Relaxed structures from a DFT study of cyclo[C(CH2CH3)(SiI3)CHCHCHCH] adsorbed on Ru/Si-terminated CsCl-type RuSi(110)

They can include metastable forms and reference structures, such as a clean host or a free molecule. Learned potentials proposed many of the starting structures, and made any amorphous part.

A slab (C7H9I3Ru56Si57), relaxed in rev-vdW-DF2 with the first 56 atoms held:
132
Lattice="14.3579 0 0 -4.786 11.8446 0 0 0 27.5" pbc="T T F"
Si 3.59 0 6
Si 10.768 0 6
Ru 1.196 0.846 6
Ru 8.375 0.846 6
Si 5.982 1.692 6
Si 13.161 1.692 6
Ru 3.59 2.538 6
Ru 10.768 2.538 6
Si 1.196 3.384 6
Si 8.375 3.384 6
Ru -1.196 4.23 6
Ru 5.982 4.23 6
Si 3.59 5.076 6
Si 10.768 5.076 6
Ru 1.196 5.922 6
Ru 8.375 5.922 6
Si -1.196 6.768 6
Si 5.982 6.768 6
Ru 3.59 7.614 6
Ru 10.768 7.614 6
Si 1.197 8.46 6
Si 8.375 8.46 6
Ru -1.196 9.306 6
Ru 5.982 9.306 6
Si -3.59 10.152 6
Si 3.59 10.152 6
Ru 1.197 10.999 6
Ru 8.375 10.999 6
Si 0 0 8.072
Si 7.179 0 8.072
Ru 4.786 0.846 8.072
Ru 11.965 0.846 8.072
Si 2.393 1.692 8.072
Si 9.572 1.692 8.072
Ru 0 2.538 8.072
Ru 7.179 2.538 8.072
Si 4.786 3.384 8.072
Si 11.965 3.384 8.072
Ru 2.393 4.23 8.072
Ru 9.572 4.23 8.072
Si 0 5.076 8.072
Si 7.179 5.076 8.072
Ru -2.393 5.922 8.072
Ru 4.786 5.922 8.072
Si 2.393 6.768 8.072
Si 9.572 6.768 8.072
Ru 0 7.614 8.072
Ru 7.179 7.614 8.072
Si -2.393 8.46 8.072
Si 4.786 8.46 8.072
Ru 2.393 9.306 8.072
Ru 9.572 9.306 8.072
Si 0 10.152 8.072
Si 7.179 10.152 8.072
Ru -2.393 10.999 8.072
Ru 4.786 10.999 8.072
Ru 8.387 0.848 10.079
Ru 1.208 0.852 10.089
Ru 3.559 2.579 10.128
Ru 10.777 2.55 10.085
Ru -1.182 4.237 10.088
Ru 5.946 4.285 10.137
Ru 1.228 5.877 10.13
Ru 8.361 5.912 10.088
Ru 3.611 7.589 10.124
Ru 10.761 7.602 10.086
Ru -1.207 9.306 10.078
Ru 5.979 9.299 10.089
Ru 1.202 10.992 10.066
Ru 8.377 11.001 10.082
Si 10.775 0.002 10.183
Si 6 1.671 10.17
Si 13.162 1.691 10.175
Si 1.191 3.375 10.225
Si 8.389 3.385 10.18
Si 10.769 5.076 10.189
Si -1.208 6.764 10.172
Si 5.985 6.778 10.232
Si 1.186 8.474 10.173
Si 8.375 8.46 10.174
Si -3.595 10.15 10.186
Si 3.595 10.166 10.176
Si -1.199 11.829 10.175
Si 3.589 5.086 10.262
Ru 4.787 0.813 12.098
Ru 11.965 0.852 12.118
Ru -0.027 2.51 12.133
Ru 7.189 2.546 12.105
Si 4.825 3.31 12.125
Ru 9.576 4.229 12.128
Ru -2.384 5.921 12.127
Ru -0.022 7.611 12.1
Ru 7.219 7.629 12.136
Ru 2.395 9.341 12.109
Ru 9.563 9.302 12.117
Ru -2.398 10.988 12.124
Ru 4.795 11.002 12.121
Si 2.362 1.653 12.245
Si 7.205 5.103 12.245
Si 2.361 6.807 12.151
Si 4.834 8.498 12.246
Si 7.191 0.029 12.298
Si 9.579 1.693 12.301
Si 11.947 3.383 12.308
Ru 2.426 4.251 12.339
Si -0.024 5.05 12.26
Ru 4.71 5.961 12.344
Si 9.611 6.775 12.31
Si -2.413 8.455 12.309
Si -0.018 10.137 12.282
Si 7.189 10.178 12.33
Si 9.551 11.814 12.312
C 3.526 3.94 14.32
C 4.681 4.894 14.359
H 1.097 7.07 14.367
H 2.822 8.849 14.404
H 3.66 2.884 14.554
H 5.686 4.554 14.608
C 2.343 4.668 14.635
C 4.18 6.178 14.696
H 1.438 4.174 14.993
H 4.822 6.98 15.063
C 2.765 6.008 15.209
C 1.745 7.156 15.267
C 2.296 8.572 15.344
H 1.475 9.291 15.482
H 1.039 6.984 16.099
H 3.017 8.713 16.16
Si 3.038 5.483 17.136
I 4.561 3.572 17.54
I 0.834 4.829 18.065
I 3.959 7.33 18.503

A slab (C7H9I3Ru56Si57), relaxed in rev-vdW-DF2 with the first 56 atoms held:
132
Lattice="14.3579 0 0 -4.786 11.8446 0 0 0 27.5" pbc="T T F"
Si 3.59 0 6
Si 10.768 0 6
Ru 1.196 0.846 6
Ru 8.375 0.846 6
Si 5.982 1.692 6
Si 13.161 1.692 6
Ru 3.59 2.538 6
Ru 10.768 2.538 6
Si 1.196 3.384 6
Si 8.375 3.384 6
Ru -1.196 4.23 6
Ru 5.982 4.23 6
Si 3.59 5.076 6
Si 10.768 5.076 6
Ru 1.196 5.922 6
Ru 8.375 5.922 6
Si -1.196 6.768 6
Si 5.982 6.768 6
Ru 3.59 7.614 6
Ru 10.768 7.614 6
Si 1.197 8.46 6
Si 8.375 8.46 6
Ru -1.196 9.306 6
Ru 5.982 9.306 6
Si -3.59 10.152 6
Si 3.59 10.152 6
Ru 1.197 10.999 6
Ru 8.375 10.999 6
Si 0 0 8.072
Si 7.179 0 8.072
Ru 4.786 0.846 8.072
Ru 11.965 0.846 8.072
Si 2.393 1.692 8.072
Si 9.572 1.692 8.072
Ru 0 2.538 8.072
Ru 7.179 2.538 8.072
Si 4.786 3.384 8.072
Si 11.965 3.384 8.072
Ru 2.393 4.23 8.072
Ru 9.572 4.23 8.072
Si 0 5.076 8.072
Si 7.179 5.076 8.072
Ru -2.393 5.922 8.072
Ru 4.786 5.922 8.072
Si 2.393 6.768 8.072
Si 9.572 6.768 8.072
Ru 0 7.614 8.072
Ru 7.179 7.614 8.072
Si -2.393 8.46 8.072
Si 4.786 8.46 8.072
Ru 2.393 9.306 8.072
Ru 9.572 9.306 8.072
Si 0 10.152 8.072
Si 7.179 10.152 8.072
Ru -2.393 10.999 8.072
Ru 4.786 10.999 8.072
Ru 1.189 0.847 10.086
Ru 8.37 0.844 10.078
Ru 3.589 2.538 10.08
Ru 10.769 2.538 10.08
Ru -1.192 4.233 10.08
Ru 5.991 4.224 10.084
Ru 1.202 5.929 10.084
Ru 8.355 5.953 10.118
Ru 3.596 7.619 10.087
Ru 10.741 7.64 10.117
Ru -1.204 9.298 10.086
Ru 6.004 9.283 10.112
Ru 1.19 10.99 10.084
Ru 8.392 10.968 10.114
Si 3.592 0.004 10.175
Si 10.762 0.006 10.181
Si 5.98 1.687 10.185
Si 13.16 1.702 10.179
Si 1.197 3.387 10.185
Si 8.379 3.372 10.181
Si 3.585 5.069 10.175
Si 10.773 5.071 10.184
Si -1.191 6.764 10.184
Si 5.974 6.763 10.2
Si 1.195 8.459 10.184
Si 8.375 8.46 10.228
Si -3.584 10.158 10.203
Si 3.581 10.155 10.179
Ru 4.782 0.847 12.12
Ru 11.967 0.854 12.112
Ru 7.181 2.516 12.124
Ru -0.003 2.554 12.124
Ru 2.391 4.227 12.121
Ru 9.571 4.223 12.115
Ru -2.386 5.917 12.119
Ru 4.769 5.893 12.119
Ru 0.011 7.611 12.125
Ru 2.384 9.308 12.124
Ru -2.372 11.018 12.122
Ru 4.771 11.004 12.114
Si 0.015 0.05 12.225
Si 7.168 5.017 12.208
Si 9.591 6.742 12.248
Ru 7.15 7.617 12.221
Si -2.348 8.459 12.229
Si 4.739 8.466 12.227
Ru 9.583 9.318 12.226
Si 7.155 10.177 12.234
Si 2.4 1.705 12.313
Si 9.573 1.689 12.294
Si 4.773 3.366 12.309
Si 11.962 3.389 12.297
Si 0.009 5.085 12.295
Si 2.388 6.757 12.309
Si 0.007 10.162 12.311
Si 2.377 11.831 12.3
H 11.877 0.899 14.987
I 6.787 7.09 14.955
I 9.979 9.638 15
H 5.747 10.452 15.094
C 11.928 0.161 15.791
C 6.46 10.824 15.831
Si 8.065 8.759 16.404
C 12.749 0.278 16.976
C 6.835 10.094 17.074
H 13.415 1.113 17.19
H 5.197 8.686 17.255
H 4.215 10.983 17.552
C 7.783 11.019 17.76
C 5.712 9.43 17.886
I 9.019 7.431 18.269
C 4.699 10.462 18.39
H 6.149 8.882 18.735
H 8.248 10.806 18.721
H 3.916 9.967 18.982
H 5.184 11.216 19.025

A slab (C7H9I3Ru56Si57), relaxed in rev-vdW-DF2 with the first 56 atoms held:
132
Lattice="14.3579 0 0 -4.786 11.8446 0 0 0 27.5" pbc="T T F"
Si 3.59 0 6
Si 10.768 0 6
Ru 1.196 0.846 6
Ru 8.375 0.846 6
Si 5.982 1.692 6
Si 13.161 1.692 6
Ru 3.59 2.538 6
Ru 10.768 2.538 6
Si 1.196 3.384 6
Si 8.375 3.384 6
Ru -1.196 4.23 6
Ru 5.982 4.23 6
Si 3.59 5.076 6
Si 10.768 5.076 6
Ru 1.196 5.922 6
Ru 8.375 5.922 6
Si -1.196 6.768 6
Si 5.982 6.768 6
Ru 3.59 7.614 6
Ru 10.768 7.614 6
Si 1.197 8.46 6
Si 8.375 8.46 6
Ru -1.196 9.306 6
Ru 5.982 9.306 6
Si -3.59 10.152 6
Si 3.59 10.152 6
Ru 1.197 10.999 6
Ru 8.375 10.999 6
Si 0 0 8.072
Si 7.179 0 8.072
Ru 4.786 0.846 8.072
Ru 11.965 0.846 8.072
Si 2.393 1.692 8.072
Si 9.572 1.692 8.072
Ru 0 2.538 8.072
Ru 7.179 2.538 8.072
Si 4.786 3.384 8.072
Si 11.965 3.384 8.072
Ru 2.393 4.23 8.072
Ru 9.572 4.23 8.072
Si 0 5.076 8.072
Si 7.179 5.076 8.072
Ru -2.393 5.922 8.072
Ru 4.786 5.922 8.072
Si 2.393 6.768 8.072
Si 9.572 6.768 8.072
Ru 0 7.614 8.072
Ru 7.179 7.614 8.072
Si -2.393 8.46 8.072
Si 4.786 8.46 8.072
Ru 2.393 9.306 8.072
Ru 9.572 9.306 8.072
Si 0 10.152 8.072
Si 7.179 10.152 8.072
Ru -2.393 10.999 8.072
Ru 4.786 10.999 8.072
Ru 1.198 0.845 10.083
Ru 8.377 0.849 10.142
Ru 3.594 2.542 10.085
Ru 10.764 2.532 10.084
Ru -1.206 4.231 10.081
Ru 6.009 4.19 10.124
Ru 1.202 5.917 10.082
Ru 8.367 5.922 10.084
Ru 3.597 7.615 10.085
Ru 10.763 7.621 10.082
Ru -1.186 9.308 10.081
Ru 5.957 9.346 10.124
Ru 1.206 11.005 10.08
Ru 8.372 10.994 10.086
Si 10.779 0.005 10.206
Si 5.973 1.687 10.207
Si 13.169 1.696 10.172
Si 1.197 3.385 10.182
Si 8.382 3.393 10.206
Si 3.584 5.075 10.187
Si 10.773 5.089 10.172
Si -1.196 6.77 10.183
Si 5.983 6.767 10.183
Si 1.19 8.45 10.174
Si 8.381 8.462 10.188
Si 3.584 10.145 10.205
Si -3.589 10.152 10.184
Si -1.204 11.838 10.173
Ru 4.746 0.822 12.121
Ru 12.003 0.863 12.122
Ru 0.001 2.548 12.116
Ru 2.382 4.223 12.128
Ru 9.605 4.259 12.117
Ru -2.396 5.939 12.12
Ru 4.787 5.915 12.12
Ru 0 7.6 12.121
Ru 7.18 7.62 12.12
Ru 2.361 9.277 12.117
Ru 9.581 9.312 12.129
Ru -2.393 10.989 12.119
Si 9.632 1.73 12.186
Ru 7.186 2.526 12.227
Si 4.749 3.378 12.235
Si 7.193 5.105 12.248
Si 4.778 8.427 12.239
Si 7.21 10.159 12.246
Ru 4.771 11.009 12.226
Si 2.328 11.802 12.172
Si 0.037 0.017 12.306
Si 2.359 1.675 12.315
Si 12.004 3.423 12.296
Si -0.011 5.075 12.305
Si 2.377 6.74 12.303
Si 9.587 6.794 12.311
Si -2.382 8.464 12.301
Si -0.038 10.117 12.334
H 12.749 1.527 15.039
I 7.03 2.471 15.007
I 4.615 10.819 15.003
H 10.607 3.108 15.085
C 11.988 1.556 15.82
C 10.886 2.361 15.829
Si 8.643 0.991 16.333
C 11.982 0.73 17.009
C 10.085 2.067 17.05
H 8.882 3.863 17.202
H 7.95 11.825 17.246
H 11.274 4.543 17.601
C 10.882 1.026 17.759
C 9.531 3.255 17.853
I 7.226 0.11 18.167
C 10.66 4.125 18.411
H 10.592 0.586 18.712
H 8.9 2.879 18.675
H 10.243 4.961 18.99
H 11.319 3.545 19.072

A slab (C7H9I3Ru56Si57), relaxed in rev-vdW-DF2 with the first 56 atoms held:
132
Lattice="14.3579 0 0 -4.786 11.8446 0 0 0 27.5" pbc="T T F"
Si 3.59 0 6
Si 10.768 0 6
Ru 1.196 0.846 6
Ru 8.375 0.846 6
Si 5.982 1.692 6
Si 13.161 1.692 6
Ru 3.59 2.538 6
Ru 10.768 2.538 6
Si 1.196 3.384 6
Si 8.375 3.384 6
Ru -1.196 4.23 6
Ru 5.982 4.23 6
Si 3.59 5.076 6
Si 10.768 5.076 6
Ru 1.196 5.922 6
Ru 8.375 5.922 6
Si -1.196 6.768 6
Si 5.982 6.768 6
Ru 3.59 7.614 6
Ru 10.768 7.614 6
Si 1.197 8.46 6
Si 8.375 8.46 6
Ru -1.196 9.306 6
Ru 5.982 9.306 6
Si -3.59 10.152 6
Si 3.59 10.152 6
Ru 1.197 10.999 6
Ru 8.375 10.999 6
Si 0 0 8.072
Si 7.179 0 8.072
Ru 4.786 0.846 8.072
Ru 11.965 0.846 8.072
Si 2.393 1.692 8.072
Si 9.572 1.692 8.072
Ru 0 2.538 8.072
Ru 7.179 2.538 8.072
Si 4.786 3.384 8.072
Si 11.965 3.384 8.072
Ru 2.393 4.23 8.072
Ru 9.572 4.23 8.072
Si 0 5.076 8.072
Si 7.179 5.076 8.072
Ru -2.393 5.922 8.072
Ru 4.786 5.922 8.072
Si 2.393 6.768 8.072
Si 9.572 6.768 8.072
Ru 0 7.614 8.072
Ru 7.179 7.614 8.072
Si -2.393 8.46 8.072
Si 4.786 8.46 8.072
Ru 2.393 9.306 8.072
Ru 9.572 9.306 8.072
Si 0 10.152 8.072
Si 7.179 10.152 8.072
Ru -2.393 10.999 8.072
Ru 4.786 10.999 8.072
Ru 1.171 0.872 10.117
Ru 8.382 0.852 10.086
Ru 3.583 2.53 10.086
Ru 10.791 2.514 10.111
Ru -1.179 4.2 10.114
Ru 5.976 4.223 10.084
Ru 1.188 5.924 10.086
Ru 8.37 5.921 10.079
Ru 3.589 7.614 10.08
Ru 10.768 7.615 10.079
Ru -1.192 9.309 10.081
Ru 5.99 9.302 10.085
Ru 1.203 11.005 10.084
Ru 8.356 11.029 10.117
Si 5.981 1.691 10.183
Si 13.162 1.691 10.226
Si 1.202 3.39 10.202
Si 8.367 3.387 10.179
Si 3.592 5.08 10.176
Si 10.762 5.083 10.181
Si -1.198 6.779 10.18
Si 5.981 6.764 10.185
Si 8.378 8.45 10.182
Si 1.197 8.464 10.186
Si -3.585 10.147 10.184
Si 3.585 10.146 10.175
Si -1.191 11.84 10.183
Si 5.975 11.839 10.2
Ru 4.798 0.842 12.124
Ru 7.168 2.541 12.124
Ru 2.414 4.25 12.121
Ru 9.559 4.233 12.113
Ru -2.391 5.932 12.113
Ru 4.784 5.924 12.121
Ru -0.004 7.63 12.125
Ru 7.181 7.595 12.125
Ru 2.393 9.304 12.121
Ru 9.572 9.298 12.116
Ru -2.386 10.993 12.119
Ru 4.767 10.973 12.12
Ru 11.941 0.844 12.22
Si 2.439 1.688 12.226
Si 9.524 1.696 12.224
Ru 0.012 2.55 12.224
Si 11.945 3.41 12.225
Si 0.012 5.125 12.227
Si 7.168 10.098 12.219
Si -4.768 11.817 12.248
Si 4.792 3.394 12.31
Si 7.166 5.065 12.3
Si 2.401 6.782 12.31
Si 9.575 6.765 12.289
Si 4.776 8.445 12.309
Si -2.396 8.464 12.304
Si 0.009 10.161 12.296
Si 2.387 11.834 12.309
I 11.533 0.417 14.971
I 0.445 2.845 14.996
H 10.653 3.521 15.185
H 12.06 4.591 15.217
H 9.944 5.891 15.348
C 11.223 4.213 15.831
C 10.325 5.38 16.245
Si 12.895 1.98 16.464
H 9.463 5.031 16.831
H 10.878 6.114 16.849
C 11.772 3.454 17.047
H 9.981 2.145 17.579
H -0.863 4.814 17.666
C 10.809 2.752 17.941
C -1.681 4.172 17.987
I 13.904 0.61 18.235
C 11.152 3.002 19.238
C 12.304 3.878 19.266
H 10.653 2.6 20.119
H -1.56 4.229 20.171
